Relaxed structures: amorphous SiO2/HfO2 with an oxide layer of 50% Pb and 50% Zr

Each slab has the added oxide between SiO2 below and HfO2 above. Learned potentials melted, quenched and relaxed it. DFT then relaxed only its middle, for up to 12 steps.

A slab (Hf24O108Pb4Si24Zr4), relaxed in r2SCAN:
164
Lattice="10.5 0 0 0 10.5 0 0 0 29" pbc="T T F"
O 6.786 10.088 5.048
O 4.285 0.281 5.241
O 1.712 0.873 5.176
O 9.535 0.22 5.253
O 4.627 8.132 5.307
O 7.779 2.079 5.607
O 3.583 2.873 5.6
O 4.343 5.45 5.555
O 2.183 6.984 5.623
Si 5.308 9.598 5.659
Si 8.001 0.454 5.786
Si 3.167 1.306 5.809
O 9.868 6.897 5.932
Si 0.483 0.132 5.988
Si 3.774 6.914 6.019
O 8.024 4.979 6.199
O 0.832 9.074 6.261
Si 4.42 4.039 6.383
Si 0.841 7.464 6.41
Si 7.532 3.424 6.531
O 5.934 3.531 6.589
Si 8.569 6.41 6.822
O 7.524 7.674 7.064
O 5.565 9.463 7.256
O 7.997 10.326 7.315
O 0.487 0.898 7.435
O 3.092 1.121 7.414
O 3.866 6.94 7.663
Si 7.041 9.083 7.817
O 8.294 2.97 7.883
O 3.903 4.361 7.897
O 1.005 6.893 7.934
O 9.058 6.115 8.332
Si 1.804 0.98 8.379
Si 3.947 5.738 8.77
O 1.597 2.532 9.044
Si 10.35 6.736 9.081
O 6.786 8.751 9.362
Si 8.016 2.7 9.476
O 1.929 10.442 9.567
O 6.426 2.574 9.743
O 2.817 5.059 9.768
O 5.183 6.072 9.8
O 10.012 8.182 9.768
O 3.908 8.804 9.856
O 3.902 2.461 9.991
Si 2.603 3.436 9.995
O 8.757 1.414 10.16
O 0.322 5.71 10.193
O 5.534 0.194 10.31
O 8.55 3.972 10.295
Si 5.477 9.066 10.282
Si 5.269 1.779 10.499
Si 2.722 9.555 10.662
Zr 10.278 4.109 11.158
O 1.6 8.614 11.311
Si 10.466 8.667 11.257
O 1.816 3.488 11.432
Si 5.509 6.362 11.412
O 5.612 8.023 11.526
Si 9.142 1.076 11.748
O 9.885 10.116 11.658
O 3.366 10.383 11.9
O 5.095 1.91 12.114
O 6.833 5.783 12.116
O 10.196 2.243 12.229
O 4.269 5.685 12.266
O 10.018 7.574 12.337
O 7.842 1.055 12.714
Si 4.013 0.962 12.918
O 0.071 5.01 12.945
Si 10.2 6.502 13.527
O 2.765 1.739 13.6
Zr 1.465 3.281 13.603
O 5.496 3.74 13.847
Si 4.402 4.968 13.754
O 4.99 0.45 14.103
O 8.059 3.539 14.083
Zr 7.118 5.341 14.119
Zr 6.715 1.942 14.195
O 2.902 4.561 14.213
O 8.767 6.506 14.255
O 5.243 6.046 14.662
O 0.747 6.972 14.652
O 0.287 3.214 15.125
Pb 2.77 7.776 15.259
O 8.098 1.547 15.693
Pb 9.699 8.553 15.797
Hf 8.932 3.263 16
Pb 3.739 1.092 16.052
O 1.359 9.183 16.116
O 5.706 2.076 16.217
O 7.663 4.986 16.168
Pb 1.228 5.176 17.472
O 10.439 7.362 17.643
O 10.275 3.076 17.694
O 2.697 7.348 17.733
O 5.231 10.216 17.744
O 2.567 3.093 17.848
O 10.483 0.072 17.942
Hf 6.587 1.516 17.946
O 7.765 3.278 17.92
O 7.868 7.182 17.924
Hf 6.799 5.323 17.968
O 7.757 10.333 17.995
O 2.542 0.093 18.094
O 5.404 6.889 18.181
Hf 1.284 8.871 18.185
Hf 1.174 1.677 18.425
O 5.209 4.281 18.45
Hf 6.492 8.674 18.447
O 5.06 1.73 19.301
O 10.273 5.209 19.321
Hf 3.777 3.423 19.418
Hf 9.286 7.022 19.39
Hf 3.794 7.086 19.405
Hf 9.14 3.438 19.464
Hf 3.978 10.485 19.488
Hf 9.154 10.484 19.51
O 10.352 8.757 19.74
O 7.763 5.221 19.809
O 2.859 5.275 19.837
O 7.795 1.674 19.891
O 10.341 1.767 19.906
O 2.559 8.727 19.911
O 5.076 8.761 19.86
O 2.558 1.703 20.012
O 7.815 8.731 19.983
O 3.737 3.484 21.595
O 8.988 3.48 21.591
O 3.737 6.982 21.594
O 8.986 6.978 21.592
O 3.737 10.481 21.594
O 8.986 10.478 21.592
O 1.208 3.48 21.79
O 6.459 3.479 21.789
O 1.209 6.981 21.789
O 6.458 6.979 21.787
O 1.209 10.481 21.79
O 6.458 10.479 21.787
Hf 2.321 1.731 22.078
Hf 7.571 1.729 22.074
Hf 2.322 5.232 22.078
Hf 7.572 5.229 22.074
Hf 2.323 8.731 22.077
Hf 7.571 8.73 22.075
Hf 4.986 3.479 23.179
Hf 10.234 3.479 23.178
Hf 4.985 6.979 23.178
Hf 10.234 6.979 23.177
Hf 4.985 10.479 23.179
Hf 10.235 10.478 23.178
O 8.937 1.732 23.549
O 8.937 8.73 23.55
O 0.879 1.729 23.602
O 3.688 1.732 23.552
O 6.13 1.729 23.6
O 0.878 5.229 23.6
O 3.688 5.236 23.554
O 6.13 5.228 23.6
O 8.938 5.231 23.55
O 0.879 8.73 23.602
O 3.688 8.732 23.553
O 6.131 8.729 23.598

A slab (Hf24O108Pb4Si24Zr4), relaxed in r2SCAN:
164
Lattice="10.5 0 0 0 10.5 0 0 0 29" pbc="T T F"
O 10.209 9.089 5.091
O 7.659 10.104 5.081
O 9.969 1.146 5.178
O 5.818 1.536 5.196
O 5.078 9.391 5.156
O 4.571 6.675 5.272
O 2.568 8.235 5.291
O 1.618 2.688 5.441
O 4.926 4.071 5.643
Si 9.177 10.267 5.611
Si 6.171 0 5.657
O 2.42 5.132 5.682
Si 4.148 8.184 5.745
O 7.561 3.459 5.83
Si 1.2 8.951 5.805
O 1.77 10.483 5.817
Si 0.911 1.338 5.947
Si 6.017 2.934 6.035
Si 4.015 5.354 6.06
Si 1.333 4.062 6.276
O 10.188 4.301 6.282
Si 8.727 3.839 6.92
O 0.701 8.116 7.109
O 6.209 0.022 7.287
O 9.097 10.41 7.251
O 4.386 8.223 7.368
O 0.667 1.459 7.547
O 5.759 2.565 7.606
O 4.184 5.686 7.669
O 1.819 3.884 7.797
O 8.077 5.046 7.781
O 8.884 2.545 7.893
Si 9.695 1.157 8.137
Si 5.887 1.155 8.397
Si 4.749 7.035 8.428
O 6.361 6.863 8.638
Si 0.97 7.788 8.644
O 4.328 0.875 8.802
O 1.667 6.328 8.827
Si 7.189 5.543 9.081
Si 1.85 4.75 9.173
O 9.97 7.781 9.201
O 1.924 8.89 9.341
O 6.878 0.757 9.644
O 9.958 0.926 9.712
O 6.078 4.44 9.652
O 4.19 7.594 9.848
O 3.284 4.459 9.887
O 0.562 4.332 10.095
Si 3.62 1.072 10.228
O 2.054 1.496 10.202
O 8.122 6.217 10.254
Si 4.708 3.979 10.502
Si 9.066 7.565 10.499
Si 3.046 8.607 10.497
O 8.094 8.903 10.601
O 4.517 2.358 10.828
Si 0.604 1.177 10.857
O 3.619 10.087 10.926
Si 7.364 10.345 10.948
Si 0.129 4.131 11.664
O 2.428 7.776 11.706
O 9.979 7.323 11.778
O 0.484 0.004 11.945
O 8.182 0.85 11.936
O 0.265 2.465 11.87
O 4.946 4.775 11.877
O 6.14 9.868 11.93
O 9.136 4.423 12.211
Pb 6.246 7.456 12.285
O 1.129 4.993 12.587
Zr 1.06 7.208 13.06
Hf 9.787 0.679 13.44
Si 4.888 4.585 13.501
Pb 6.528 0.829 13.644
O 6.341 3.975 13.909
O 7.793 7.255 13.877
O 3.708 3.636 13.954
Zr 8.293 4.184 14.028
O 4.801 6.159 14.01
O 8.369 9.887 14.145
O 8.773 2.265 14.209
O 2.48 8.467 14.279
O 10.332 8.228 14.357
Si 8.732 8.329 14.648
Pb 1.713 3.82 14.738
O 1.682 6.074 14.724
O 0.554 0.471 14.946
Hf 3.383 6.788 15.295
Hf 1.902 9.755 15.724
O 8.808 4.775 15.8
O 8.527 8.324 16.244
O 3.154 0.618 16.337
O 3.497 5.191 16.51
O 3.332 8.276 16.625
Pb 8.792 1.291 17.205
O 10.17 3.154 17.622
Hf 8.737 4.619 17.783
O 1.464 9.784 17.91
O 7.415 3.014 17.971
O 7.027 6.237 17.995
O 9.569 6.444 18.056
Hf 8.13 7.962 18.117
O 7.134 9.779 18.056
O 2.318 2.861 18.245
O 1.694 6.391 18.193
Hf 3.116 0.959 18.292
Zr 3.102 4.804 18.399
Zr 2.887 8.094 18.548
O 4.966 1.446 18.822
O 4.144 6.68 19.084
O 4.032 9.665 19.105
O 9.886 1.123 19.301
O 4.849 4.295 19.254
Hf 0.557 2.896 19.458
O 9.601 8.454 19.49
Hf 6.247 2.847 19.568
Hf 0.313 6.344 19.637
Hf 5.973 10.054 19.576
O 9.83 4.534 19.681
Hf 5.951 6.123 19.658
Hf 0.378 9.956 19.709
O 6.784 8.063 20.012
O 1.874 1.03 20.063
O 1.803 4.662 20.113
O 7.107 1.098 20.209
O 7.19 4.602 20.192
O 1.632 8.153 20.174
O 0.605 2.857 21.778
O 5.856 2.859 21.782
O 0.611 6.36 21.78
O 5.859 6.357 21.781
O 0.608 9.861 21.78
O 5.859 9.86 21.782
O 3.134 2.859 21.98
O 8.385 2.857 21.977
O 3.138 6.357 21.978
O 8.387 6.358 21.975
O 3.137 9.859 21.978
O 8.386 9.858 21.984
Hf 2.023 1.107 22.263
Hf 7.274 1.108 22.267
Hf 2.024 4.608 22.265
Hf 7.273 4.608 22.264
Hf 2.025 8.108 22.264
Hf 7.275 8.107 22.266
Hf 4.609 2.858 23.369
Hf 9.86 2.857 23.365
Hf 4.611 6.356 23.368
Hf 9.86 6.357 23.366
Hf 4.611 9.858 23.367
Hf 9.863 9.857 23.369
O 0.659 1.109 23.737
O 5.907 1.109 23.74
O 0.656 4.607 23.735
O 5.906 4.607 23.738
O 0.658 8.109 23.736
O 5.908 8.106 23.738
O 3.466 1.108 23.791
O 8.717 1.11 23.793
O 3.464 4.608 23.793
O 8.715 4.608 23.788
O 3.467 8.109 23.79
O 8.716 8.105 23.792

A slab (Hf24O108Pb4Si24Zr4), relaxed in r2SCAN:
164
Lattice="10.5 0 0 0 10.5 0 0 0 30" pbc="T T F"
O 7.376 3.233 5.365
O 6.539 0.26 5.773
Si 7.037 1.801 6.15
O 9.09 5.178 6.265
O 6.461 5.6 6.319
Si 7.638 4.477 6.406
O 8.537 1.467 6.678
O 10.352 9.984 6.734
O 4.227 7.091 6.779
O 6.605 8.215 6.837
O 5.668 2.308 6.89
O 0.634 2.072 6.958
O 10.481 7.232 6.993
Si 6.073 9.755 6.989
Si 5.798 6.813 7.148
O 4.453 9.65 7.126
Si 9.944 0.983 7.264
O 2.06 8.692 7.26
O 3.15 3.108 7.355
O 0.946 4.693 7.367
Si 10.15 5.696 7.39
Si 0.469 8.68 7.51
Si 3.575 8.362 7.596
Si 1.544 3.213 7.696
O 7.687 3.846 7.904
Si 4.573 2.698 8.016
O 6.627 10.364 8.405
O 5.784 6.479 8.755
O 9.738 0.863 8.865
O 5.279 3.87 8.93
O 9.519 5.755 8.883
O 4.537 1.378 8.972
O 0.088 8.867 9.092
O 3.736 7.984 9.185
O 1.504 2.949 9.284
Si 6.876 3.673 9.288
Si 5.978 0.838 9.537
O 6.972 2.109 9.773
Si 10.434 10.276 9.862
Si 4.935 7.157 9.959
O 1.426 0.37 10.168
O 7.645 4.59 10.34
Si 8.956 5.55 10.417
Si 1.614 1.932 10.529
O 5.885 8.134 10.842
O 5.544 0.183 10.911
O 4.496 5.971 10.954
O 10.235 4.88 11.135
O 9.631 9.99 11.209
O 2.932 2.161 11.43
O 0.352 2.323 11.48
O 8.463 6.687 11.508
Si 5.852 9.411 11.843
Si 0.23 3.781 12.173
Si 4.934 5.457 12.449
O 7.312 9.836 12.435
O 4.429 3.926 12.591
Si 8.879 10.09 12.631
Si 3.029 3.157 12.716
O 1.737 4.191 12.666
O 6.543 5.358 12.709
Si 7.732 6.439 12.997
O 4.795 9.309 13.027
O 9.09 1.091 13.187
O 9.7 3.651 13.395
O 4.209 6.411 13.507
O 9.5 9.09 13.741
O 6.909 7.643 13.764
O 2.93 2.378 14.116
Pb 1.143 10.463 14.064
O 8.833 6.265 14.181
Si 9.355 2.302 14.265
Pb 6.022 1.109 14.448
Zr 4.814 7.952 14.627
Pb 0.55 6.26 14.882
O 7.94 2.491 15.002
O 0.229 1.89 15.057
Zr 8.271 8.246 15.357
O 3.188 8.833 15.418
O 6.143 9.294 15.544
Hf 2.185 3.055 15.919
O 0.63 4.382 16.099
O 8.44 10.139 16.129
O 5.178 6.613 16.222
O 0.699 10.013 16.181
O 3.78 4.249 16.27
O 9.857 7.401 16.412
O 2.83 1.297 16.667
O 5.967 1.298 16.664
Hf 2.483 9.741 16.996
Pb 7.164 3.141 17.08
Si 4.259 5.584 17.066
O 7.567 7.883 17.34
Hf 9.753 0.419 17.416
Zr 6.375 9.998 17.44
O 9.351 2.41 17.523
O 3.023 6.323 17.745
O 1.801 3.158 18.061
Hf 0.042 3.966 18.14
O 5.252 5.26 18.404
O 1.81 8.546 18.387
O 4.162 10.448 18.358
O 7.827 0.329 18.548
O 0.521 5.872 18.547
Hf 9.635 7.356 18.485
O 1.169 0.544 18.644
O 8.353 5.552 18.664
O 9.813 9.375 18.745
Hf 2.898 1.589 18.808
Hf 6.642 6.844 18.801
O 5.585 8.518 18.954
Hf 2.147 6.782 19.473
O 3.941 2.821 19.844
O 6.65 3.231 19.944
O 8.072 7.87 19.907
O 9.891 3.645 19.997
Hf 1.117 9.591 20.195
Hf 4.87 4.387 20.324
O 0.348 7.654 20.267
Zr 4.531 9.624 20.334
Hf 8.27 9.826 20.29
Hf 8.12 4.336 20.356
O 3.013 8.345 20.563
O 2.902 0.44 20.66
O 3.249 5.606 20.691
O 6.518 5.789 20.735
O 6.425 0.039 20.806
O 9.997 0.221 20.867
O 1.282 4.446 22.449
O 4.776 4.446 22.448
O 8.279 4.451 22.443
O 1.276 9.697 22.446
O 4.785 9.698 22.444
O 8.275 9.699 22.446
O 1.278 1.722 22.646
O 4.781 1.722 22.639
O 8.279 1.727 22.63
O 1.281 6.971 22.641
O 4.779 6.973 22.637
O 8.278 6.974 22.639
Hf 3.028 0.609 22.929
Hf 6.531 0.606 22.928
Hf 10.026 0.609 22.929
Hf 3.03 5.857 22.933
Hf 6.528 5.858 22.928
Hf 10.028 5.86 22.929
Hf 1.279 3.195 24.033
Hf 4.781 3.191 24.03
Hf 8.279 3.193 24.025
Hf 1.279 8.443 24.029
Hf 4.78 8.443 24.028
Hf 8.278 8.443 24.03
O 3.028 4.485 24.407
O 6.527 4.484 24.399
O 10.027 4.487 24.4
O 3.029 9.736 24.398
O 6.528 9.735 24.404
O 10.024 9.736 24.401
O 3.03 2.044 24.456
O 6.533 2.042 24.453
O 10.024 2.045 24.456
O 3.031 7.295 24.456
O 6.527 7.293 24.456
O 10.029 7.295 24.455

A slab (Hf24O108Pb4Si24Zr4), relaxed in r2SCAN:
164
Lattice="10.5 0 0 0 10.5 0 0 0 30" pbc="T T F"
O 6.931 1.698 5.471
O 6.355 4.455 5.7
O 7.755 9.486 5.695
O 8.863 3.273 5.82
O 6.727 7.056 5.97
Si 7.271 3.165 6.115
O 9.401 7.14 6.058
Si 6.895 0.259 6.272
O 0.881 2.665 6.308
O 5.298 10.439 6.275
O 4.234 6.1 6.385
Si 8.002 7.991 6.357
Si 5.842 5.8 6.516
O 1.516 6.285 6.524
O 3.029 1.208 6.893
O 3.01 3.944 6.915
Si 10.006 3.238 6.957
Si 2.876 5.554 7.109
Si 10.464 6.344 7.064
Si 2.219 2.569 7.227
O 10.113 4.796 7.403
Si 4.367 0.51 7.478
O 7.133 3.147 7.728
O 7.339 0.576 7.831
O 8.03 8.326 7.941
O 6.109 5.636 8.103
O 9.803 2.257 8.275
O 5.075 1.674 8.381
O 4.183 9.731 8.44
O 10.271 7.116 8.488
Si 6.678 1.872 8.598
O 2.779 5.827 8.708
O 1.797 2.549 8.807
Si 8.895 7.682 9.146
Si 0.368 2.071 9.505
Si 6.489 5.755 9.673
O 7.812 6.701 9.844
O 0.076 0.509 9.852
Si 4.313 9.275 9.979
Si 3.467 6.376 10.085
O 3.375 7.971 10.092
O 6.895 2.045 10.158
O 5.043 6.063 10.336
O 9.55 8.612 10.276
O 7.051 4.499 10.503
O 5.859 9.033 10.456
Si 9.608 10.148 10.823
O 0.17 2.92 10.853
O 8.036 0.016 10.978
Pb 10.292 5.059 11.03
O 3.665 10.36 10.977
Si 6.664 3.149 11.318
O 2.554 5.766 11.269
Si 6.836 9.626 11.677
O 5.09 3.217 11.75
O 10.298 10.148 12.277
Si 4.157 0.024 12.517
O 5.793 0.115 12.501
O 7.54 2.963 12.628
O 7.524 8.524 12.595
Si 2.306 5.398 12.88
O 3.507 1.432 12.965
Si 4.125 2.914 12.999
O 2.866 3.881 13.036
O 0.705 5.364 12.998
Pb 9.66 8.314 13.384
O 3.581 9.392 13.479
Pb 0.484 1.493 13.575
O 3.135 6.336 13.878
O 4.961 2.969 14.421
Zr 7.381 2.61 14.663
O 9.242 2.055 14.799
Zr 3.46 8.031 14.914
O 9.966 10.085 15.02
Pb 7.354 6.744 15.143
O 5.586 8.229 15.147
O 1.427 8.299 15.227
O 7.078 0.632 15.35
O 7.09 4.484 15.383
Si 4.3 2.527 15.899
O 1.721 0.301 16.031
O 2.678 2.705 15.952
Si 0.702 9.522 15.957
O 4.543 0.958 16.064
Zr 5.708 9.86 16.39
Hf 8.78 0.731 16.576
O 7.731 2.493 16.844
O 3.75 8.608 16.818
Si 1.805 1.681 16.891
O 4.915 3.518 17.008
O 0.311 2.25 17.066
O 7.654 9.384 17.107
O 7.266 6.303 17.304
O 10.397 9.275 17.326
Hf 7.029 4.231 17.501
O 2.477 1.508 18.378
O 5.513 9.472 18.455
O 9.151 1.208 18.579
Hf 7.18 7.999 18.601
O 2.007 6.917 18.732
O 5.373 1.59 18.823
O 1.873 3.948 18.817
O 8.796 4.322 18.77
O 5.347 7.027 18.788
O 2.059 9.5 18.782
O 9.129 7.335 18.878
Hf 3.73 8.34 18.886
Hf 10.476 3.051 19.003
Hf 0.47 8.267 19.034
Zr 4.006 3.019 19.072
O 5.909 4.245 19.209
O 7.47 9.512 20.065
Hf 5.689 0.302 20.19
Hf 2.112 0.391 20.229
Hf 1.958 5.492 20.219
Hf 9.121 5.805 20.233
Hf 8.935 0.36 20.334
Hf 5.327 5.776 20.332
O 0.164 9.712 20.39
O 3.878 9.761 20.416
O 0.142 4.49 20.499
O 3.733 4.495 20.476
O 0.317 1.78 20.588
O 7.244 6.66 20.617
O 3.616 1.804 20.734
O 0.31 6.96 20.734
O 3.667 7.016 20.723
O 7.301 1.546 20.813
O 2.004 0.546 22.392
O 5.506 0.546 22.391
O 9.002 0.54 22.389
O 1.998 5.794 22.39
O 5.504 5.797 22.387
O 9.007 5.79 22.388
O 2.005 3.071 22.58
O 5.504 3.072 22.578
O 9.004 3.066 22.584
O 2.004 8.321 22.581
O 5.503 8.323 22.579
O 9.005 8.317 22.581
Hf 0.254 1.952 22.873
Hf 3.754 1.955 22.873
Hf 7.253 1.953 22.874
Hf 0.253 7.201 22.874
Hf 3.752 7.207 22.87
Hf 7.253 7.204 22.869
Hf 2.003 4.538 23.972
Hf 5.504 4.54 23.969
Hf 9.004 4.538 23.972
Hf 2.004 9.788 23.973
Hf 5.505 9.789 23.972
Hf 9.004 9.786 23.972
O 0.252 0.578 24.344
O 3.754 0.58 24.343
O 7.254 0.58 24.348
O 0.251 5.828 24.349
O 3.752 5.83 24.34
O 7.253 5.831 24.34
O 0.255 3.387 24.399
O 3.754 3.389 24.398
O 7.251 3.39 24.399
O 0.254 8.637 24.4
O 3.755 8.638 24.4
O 7.253 8.638 24.395

A slab (Hf24O108Pb4Si24Zr4), relaxed in r2SCAN:
164
Lattice="10.5 0 0 0 10.5 0 0 0 30" pbc="T T F"
O 0.493 5.216 5.413
O 2.573 7.153 5.601
O 10.473 7.84 5.856
O 10.097 2.412 6.017
Si 1.056 6.641 6.039
O 5.292 7.533 6.121
O 3.752 9.564 6.153
O 7.954 8.522 6.266
Si 0.107 3.94 6.405
O 7.368 5.939 6.481
Si 3.743 7.962 6.453
O 5.491 1.182 6.62
Si 6.806 7.455 6.737
O 10.063 10.273 6.743
Si 9.496 8.738 6.809
O 2.925 1.389 6.892
Si 4.159 0.345 7.045
Si 9.605 1.288 7.125
O 1.523 3.655 7.109
O 8.011 1.134 7.153
O 6.892 3.44 7.274
O 9.396 4.462 7.343
Si 7.82 4.749 7.506
Si 6.64 1.864 7.551
O 1.114 6.364 7.631
Si 2.595 2.684 7.783
O 3.295 7.754 8.018
O 3.906 3.559 8.102
O 6.683 7.696 8.348
O 9.544 8.254 8.37
O 10.08 1.79 8.619
O 5.128 5.672 8.57
O 4.412 10.347 8.582
Si 2.109 6.927 8.763
O 7.615 5.301 9.025
O 6.284 1.548 9.116
O 2.072 2.208 9.219
Si 4.027 4.717 9.223
Si 6.416 6.373 9.233
O 2.685 5.578 9.448
O 1.286 7.929 9.721
Si 5.117 0.638 9.831
Si 0.561 2.32 9.794
Si 10.169 8.173 9.839
O 0.433 3.904 10.198
O 9.763 9.572 10.523
O 4.098 1.573 10.706
O 4.467 4.115 10.67
O 6.328 6.683 10.793
O 9.639 6.961 10.777
O 5.683 10.019 10.839
O 0.34 1.366 11.089
Si 1.189 4.685 11.46
Si 3.798 2.928 11.566
Si 10.492 10.387 11.712
O 1.862 6.107 11.795
O 2.267 3.488 11.874
O 3.868 8.341 11.981
O 1.299 9.556 12.104
Si 5.139 9.309 12.208
Si 9.674 6.446 12.325
O 10.281 4.906 12.371
Si 6.61 6.816 12.376
O 8.138 6.435 12.836
Zr 2.117 7.921 12.819
O 6.347 8.367 12.767
O 9.485 0.086 12.97
O 4.363 2.583 13.062
O 5.727 5.751 13.189
O 4.758 10.49 13.246
O 10.492 7.396 13.356
Pb 0.139 2.666 13.655
O 2.274 1.086 13.832
Si 3.911 1.213 13.872
Si 9.207 0.034 14.607
O 2.549 8.681 14.667
O 9.02 1.591 15.005
O 3.077 5.945 15.023
Zr 5.168 5.541 15.068
O 8.118 9.462 15.12
O 0.621 3.954 15.331
O 0.105 9.96 15.276
O 4.087 1.075 15.496
Pb 9.367 7.67 15.456
Hf 1.981 0.124 15.674
O 4.174 3.791 15.732
O 5.054 7.427 15.692
Zr 2.231 4.415 16.225
Zr 3.174 7.571 16.31
O 6.575 5.228 16.509
O 6.657 1.808 16.692
Pb 8.443 2.977 16.717
O 1.53 1.583 16.887
Hf 4.883 2.356 17.055
O 1.751 6.211 17.163
O 2.121 9.203 17.161
Pb 6.367 9.544 17.596
O 2.617 3.626 18.109
O 4.476 0.805 18.239
O 4.405 7.122 18.192
O 7.227 7.538 18.315
O 5.19 3.946 18.441
Hf 6.123 5.83 18.399
O 10.019 7.618 18.412
O 10.039 0.604 18.452
O 0.021 4.098 18.692
Hf 0.745 9.386 18.728
Hf 1.153 2.201 18.827
Hf 0.939 6.033 19.035
O 7.956 2.422 19.443
O 1.933 0.256 19.469
O 7.734 5.501 19.614
O 1.867 7.897 19.555
O 7.653 9.616 19.632
Hf 8.609 7.67 19.847
Hf 8.818 0.687 20.043
Hf 3.821 3.949 19.973
Hf 3.798 0.685 20.096
Hf 9.006 3.998 20.077
O 2.528 5.571 20.094
Hf 3.722 7.422 20.084
O 2.516 2.432 20.276
O 5.051 5.824 20.443
O 4.585 9.269 20.448
O 10.072 5.939 20.544
O 10.065 9.29 20.486
O 4.986 2.293 20.603
O 10.266 2.265 20.561
O 3.728 0.559 22.182
O 8.979 0.556 22.178
O 3.728 4.062 22.185
O 8.98 4.057 22.174
O 3.727 7.559 22.185
O 8.977 7.556 22.175
O 1.008 0.555 22.382
O 6.258 0.555 22.369
O 1.009 4.054 22.379
O 6.258 4.055 22.37
O 1.008 7.557 22.38
O 6.255 7.553 22.377
Hf 5.143 2.304 22.66
Hf 10.395 2.305 22.664
Hf 5.141 5.803 22.668
Hf 10.396 5.805 22.66
Hf 5.143 9.305 22.662
Hf 10.394 9.304 22.663
Hf 2.482 0.555 23.77
Hf 7.729 0.553 23.761
Hf 2.481 4.055 23.771
Hf 7.731 4.052 23.759
Hf 2.481 7.555 23.772
Hf 7.732 7.551 23.761
O 3.778 2.308 24.136
O 9.026 2.308 24.134
O 3.778 5.806 24.146
O 9.027 5.802 24.131
O 3.78 9.307 24.141
O 9.027 9.301 24.135
O 1.335 2.305 24.196
O 6.585 2.303 24.183
O 1.335 5.806 24.191
O 6.585 5.801 24.189
O 1.337 9.306 24.195
O 6.586 9.306 24.184

A slab (Hf24O108Pb4Si24Zr4), relaxed in r2SCAN:
164
Lattice="10.5 0 0 0 10.5 0 0 0 29" pbc="T T F"
O 1.396 0.926 5.007
O 4.021 1.155 5.049
O 2.792 8.955 5.054
O 6.609 2.054 5.203
O 0.823 3.657 5.313
Si 2.76 0.124 5.467
O 9.337 1.757 5.455
O 4.261 6.503 5.504
O 4.731 3.863 5.577
Si 0.438 2.083 5.697
Si 5.057 2.26 5.735
O 1.676 6.366 5.902
Si 2.963 7.455 5.885
O 9.622 5.495 6.114
Si 7.914 2.068 6.208
Si 0.707 5.04 6.251
Si 5.08 5.308 6.302
O 6.716 5.609 6.315
O 8.079 3.522 6.912
Si 8.201 5.135 6.884
O 2.84 0.066 7.087
O 0.707 1.94 7.279
O 5.08 1.998 7.348
O 7.493 1.018 7.398
O 3.342 8.028 7.362
O 5.368 9.921 7.661
O 1.086 4.467 7.763
O 4.499 5.243 7.832
Si 3.788 9.513 7.855
Si 6.01 0.874 8.077
O 8.447 5.785 8.341
Si 0.792 3.009 8.482
O 9.839 2.958 9.199
O 9.996 7.773 9.193
Si 4.408 5.746 9.379
O 3.546 9.645 9.439
O 1.895 2.506 9.549
O 4.338 7.331 9.507
Si 9.172 6.402 9.639
O 6.246 1.072 9.667
O 3.138 5.09 10.211
O 8.208 9.815 10.204
O 9.883 5.18 10.421
O 5.688 5.374 10.378
Si 9.297 8.64 10.433
Si 4.196 8.57 10.589
Si 9.61 3.595 10.67
O 8.414 7.279 10.844
Si 6.788 10.444 10.754
O 5.594 9.404 10.883
Si 1.712 2.206 11.131
O 8.318 3.116 11.448
O 0.005 9.199 11.353
O 2.748 8.681 11.496
O 1.715 0.671 11.55
O 0.317 2.932 11.587
Si 2.979 4.652 11.772
O 2.883 3.029 11.901
Si 5.5 6.017 11.897
O 4.8 7.446 11.94
Si 1.47 9.613 11.976
O 7.073 0.708 12.152
Pb 6.23 2.855 12.16
O 1.68 5.372 12.454
O 4.332 5.042 12.601
O 6.867 5.715 12.695
O 9.494 5.501 13.135
Pb 9.02 1.462 13.242
Si 0.525 5.178 13.635
O 1.476 9.382 13.559
Si 8.101 6.208 13.657
Pb 2.924 7.682 13.794
O 7.974 7.791 14.002
O 7.489 2.837 14.152
O 0.711 3.732 14.326
O 0.847 6.422 14.633
O 7.84 5.632 15.167
O 9.492 2.203 15.945
Zr 8.036 3.697 15.863
Zr 7.344 7.868 15.959
Pb 4.227 2.603 16.072
O 5.429 7.014 16.085
Zr 0.836 2.825 16.183
O 2.653 7.19 16.34
O 6.458 9.543 16.343
O 2.204 1.179 16.643
O 6.143 3.88 16.584
O 2.503 4.093 16.592
O 9.954 4.806 16.644
Hf 0.573 6.791 16.565
O 9.519 8.092 16.558
Si 4.125 7.154 16.993
O 4.206 8.508 17.965
O 1.028 8.477 18.052
Zr 2.438 10.188 18.074
O 4.439 0.585 18.185
O 7.99 3.188 18.193
O 4.188 5.974 18.185
O 7.644 8.277 18.162
O 7.903 0.318 18.332
O 0.485 0.426 18.322
O 0.762 3.209 18.311
O 7.819 5.676 18.346
Hf 9.53 9.432 18.28
O 4.325 3.329 18.389
O 0.897 5.854 18.404
Hf 6.101 9.737 18.379
Hf 6.2 4.323 18.563
Hf 2.551 4.368 18.638
Hf 9.572 4.468 18.709
Hf 7.901 1.706 19.815
Hf 4.358 1.815 19.83
Hf 7.733 7.052 19.819
O 9.584 8.198 19.839
Hf 0.718 1.756 19.864
Hf 4.267 7.204 19.926
Hf 0.957 7.251 19.903
O 5.976 8.272 19.944
O 2.538 0.453 20.015
O 6.174 2.91 19.995
O 2.528 2.926 20.073
O 9.56 2.961 20.139
O 2.622 8.285 20.133
O 6.061 0.427 20.234
O 6.007 5.698 20.23
O 9.54 0.408 20.349
O 2.606 5.705 20.287
O 9.546 5.723 20.307
O 0.804 1.56 21.946
O 4.314 1.56 21.948
O 7.804 1.56 21.949
O 0.809 6.811 21.946
O 4.312 6.808 21.947
O 7.806 6.81 21.947
O 0.809 4.28 22.135
O 4.311 4.279 22.137
O 7.813 4.28 22.139
O 0.805 9.531 22.149
O 4.308 9.53 22.146
O 7.803 9.529 22.148
Hf 2.556 0.142 22.43
Hf 6.056 0.146 22.435
Hf 9.553 0.143 22.432
Hf 2.56 5.394 22.424
Hf 6.061 5.396 22.424
Hf 9.56 5.394 22.425
Hf 0.807 2.807 23.529
Hf 4.309 2.808 23.531
Hf 7.809 2.808 23.533
Hf 0.805 8.053 23.535
Hf 4.307 8.054 23.535
Hf 7.803 8.054 23.536
O 2.557 1.508 23.902
O 6.057 1.511 23.912
O 9.554 1.508 23.905
O 2.558 3.95 23.949
O 2.556 6.754 23.902
O 6.058 6.757 23.906
O 9.557 6.756 23.904
O 6.059 3.954 23.95
O 9.561 3.952 23.955
O 2.556 9.197 23.958
O 6.054 9.201 23.964
O 9.553 9.198 23.96
